Relaxed surfaces of Tl2Cr3O12 (Pbcn)

Miller indices refer to the conventional cell with roughly a = 12.9 Å, b = 8.7 Å, c = 8.8 Å. A slab's termination, or an adsorbate's site, needn't be the most stable one. Unless it was free, the lattice is the bulk crystal's, which may come from another functional.

A (100) slab with H2O added as an adsorbate (12 Cr, 2 H, 49 O and 8 Tl atoms), relaxed in r2SCAN+U with the first 18 atoms held:
71
Lattice="8.7391 0 0 0 8.7892 0 0 0 27.0524" pbc="T T F"
O 0.444 1.267 5.714
O 8.304 5.657 5.721
O 6.498 3.864 6.086
O 2.235 8.252 6.099
Cr 1.115 0.328 6.777
Cr 7.618 4.72 6.776
O 0.019 8.077 7.549
O 8.702 3.671 7.554
O 6.121 1.219 7.774
O 2.601 5.612 7.785
O 1.874 1.357 8.022
O 4.211 3.122 7.969
Tl 2.018 3.551 8
O 6.857 5.751 8.02
O 4.517 7.511 7.971
Tl 6.707 7.946 8
Cr 5.24 2.171 8.815
Cr 3.489 6.564 8.822
O 6.279 3.09 9.698
O 2.455 7.487 9.706
O 4.399 1.22 9.831
O 4.332 5.613 9.836
Tl 2.16 0.843 10.165
Tl 6.576 5.235 10.152
O 6.773 7.515 10.248
O 1.956 3.123 10.256
O 8.675 0.646 10.366
O 0.059 5.047 10.367
Cr 1.005 4.092 11.314
Cr 7.726 8.481 11.307
O 6.734 0.658 12.223
O 0.125 3.174 12.224
O 1.992 5.057 12.236
O 8.598 7.56 12.222
O 2.356 0.606 12.309
O 4.482 3.162 12.331
O 6.341 5.047 12.297
O 4.23 7.526 12.374
Cr 5.362 4.087 13.232
Cr 3.353 8.469 13.262
O 4.306 0.677 14.157
O 4.424 5.038 14.189
O 6.326 3.126 14.292
Tl 6.524 0.846 14.367
Tl 2.202 5.26 14.384
O 2.422 7.526 14.363
O 0.02 1.214 14.667
O 8.697 5.59 14.666
O 1.9 3.103 14.764
O 6.834 7.486 14.783
Cr 0.894 2.161 15.662
Cr 7.859 6.557 15.671
O 6.222 1.382 16.523
Tl 6.431 3.555 16.525
O 0.142 7.493 16.516
O 8.621 3.091 16.555
O 2.479 5.681 16.556
O 1.822 1.218 16.655
O 6.962 5.613 16.721
Tl 2.366 7.905 16.667
O 4.538 7.969 16.771
O 4.417 3.729 17.179
Cr 5.482 0.235 17.665
Cr 3.215 4.706 17.83
O 6.623 8.216 18.378
O 2.112 3.782 18.453
O 4.587 0.988 18.741
O 3.744 5.73 18.928
O 2.359 8.064 18.994
H 2.958 0.026 19.173
H 2.851 7.265 19.285

A (100) slab with NH3 added as an adsorbate (12 Cr, 3 H, 1 N, 48 O and 8 Tl atoms), relaxed in r2SCAN+U with the first 18 atoms held:
72
Lattice="8.7391 0 0 0 8.7892 0 0 0 27.0524" pbc="T T F"
O 0.444 1.267 5.714
O 8.304 5.657 5.721
O 6.498 3.864 6.086
O 2.235 8.252 6.099
Cr 1.115 0.328 6.777
Cr 7.618 4.72 6.776
O 0.019 8.077 7.549
O 8.702 3.671 7.554
O 6.121 1.219 7.774
O 2.601 5.612 7.785
O 1.874 1.357 8.022
O 4.211 3.122 7.969
Tl 2.018 3.551 8
O 6.857 5.751 8.02
O 4.517 7.511 7.971
Tl 6.707 7.946 8
Cr 5.24 2.171 8.815
Cr 3.489 6.564 8.822
O 6.275 3.093 9.699
O 2.453 7.485 9.706
O 4.399 1.22 9.83
O 4.334 5.614 9.837
Tl 2.155 0.842 10.152
O 1.954 3.121 10.247
Tl 6.571 5.237 10.167
O 6.771 7.519 10.255
O 8.669 0.657 10.355
O 0.053 5.045 10.367
Cr 1.006 4.09 11.307
Cr 7.724 8.496 11.306
O 6.741 0.681 12.225
O 0.136 3.172 12.228
O 2.004 5.053 12.215
O 8.607 7.584 12.218
O 2.393 0.653 12.293
O 6.374 4.993 12.319
O 4.259 7.561 12.315
O 4.497 3.135 12.401
Cr 3.377 8.481 13.221
Cr 5.375 4.083 13.282
O 4.314 0.643 14.176
O 4.425 5.088 14.169
O 2.418 7.513 14.278
Tl 6.539 0.867 14.375
O 6.295 3.141 14.403
Tl 2.206 5.234 14.367
O 8.723 5.602 14.622
O 0.042 1.195 14.65
O 6.84 7.491 14.693
O 1.915 3.084 14.77
Cr 7.838 6.555 15.606
Cr 0.879 2.164 15.657
O 6.264 1.254 16.544
O 8.6 3.104 16.492
O 2.484 5.774 16.532
O 0.098 7.49 16.514
Tl 2.289 7.953 16.501
O 6.902 5.618 16.583
O 1.765 1.219 16.723
Tl 6.309 3.494 16.674
O 4.131 3.562 16.83
O 4.313 8.103 17.139
Cr 3.215 4.656 17.705
Cr 5.515 0.278 17.809
O 6.61 8.133 18.443
O 2.057 3.902 18.466
O 4.126 5.44 18.737
O 4.985 1.296 18.906
N 6.631 3.74 18.934
H 7.624 3.807 19.132
H 6.153 4.596 19.204
H 6.213 2.945 19.413

A (100) slab (12 Cr, 48 O and 8 Tl atoms), relaxed in r2SCAN+U with the first 18 atoms held:
68
Lattice="8.7391 0 0 0 8.7892 0 0 0 27.0524" pbc="T T F"
O 0.444 1.267 5.714
O 8.304 5.657 5.721
O 6.498 3.864 6.086
O 2.235 8.252 6.099
Cr 1.115 0.328 6.777
Cr 7.618 4.72 6.776
O 0.019 8.077 7.549
O 8.702 3.671 7.554
O 6.121 1.219 7.774
O 2.601 5.612 7.785
O 1.874 1.357 8.022
O 4.211 3.122 7.969
Tl 2.018 3.551 8
O 6.857 5.751 8.02
O 4.517 7.511 7.971
Tl 6.707 7.946 8
Cr 5.24 2.171 8.815
Cr 3.489 6.564 8.822
O 6.279 3.09 9.697
O 2.453 7.486 9.705
O 4.399 1.22 9.83
O 4.331 5.613 9.836
Tl 2.156 0.843 10.157
Tl 6.576 5.236 10.154
O 1.956 3.122 10.254
O 6.773 7.517 10.252
O 8.672 0.646 10.379
O 0.06 5.042 10.38
Cr 1.003 4.08 11.32
Cr 7.728 8.474 11.318
O 0.124 3.153 12.223
O 8.606 7.546 12.22
O 2.374 0.639 12.297
O 6.743 0.643 12.252
O 4.489 3.152 12.332
O 1.988 5.037 12.254
O 6.355 5.035 12.296
O 4.236 7.541 12.331
Cr 5.371 4.079 13.232
Cr 3.358 8.471 13.232
O 4.303 0.642 14.172
O 4.43 5.042 14.174
O 6.326 3.12 14.296
O 2.402 7.516 14.298
Tl 6.526 0.841 14.392
Tl 2.205 5.235 14.395
O 0.033 1.217 14.715
O 8.699 5.612 14.713
O 1.91 3.09 14.848
O 6.821 7.484 14.847
Cr 0.873 2.168 15.731
Cr 7.857 6.561 15.728
O 6.244 1.356 16.528
O 2.487 5.751 16.531
O 8.584 3.116 16.578
Tl 6.388 3.547 16.551
O 0.144 7.507 16.579
Tl 2.339 7.943 16.551
O 1.758 1.215 16.769
O 6.97 5.608 16.766
O 4.333 3.671 17.001
O 4.39 8.075 17.012
Cr 5.487 0.327 17.778
Cr 3.244 4.716 17.775
O 2.12 3.857 18.454
O 6.609 8.253 18.454
O 4.82 1.269 18.841
O 3.922 5.65 18.838
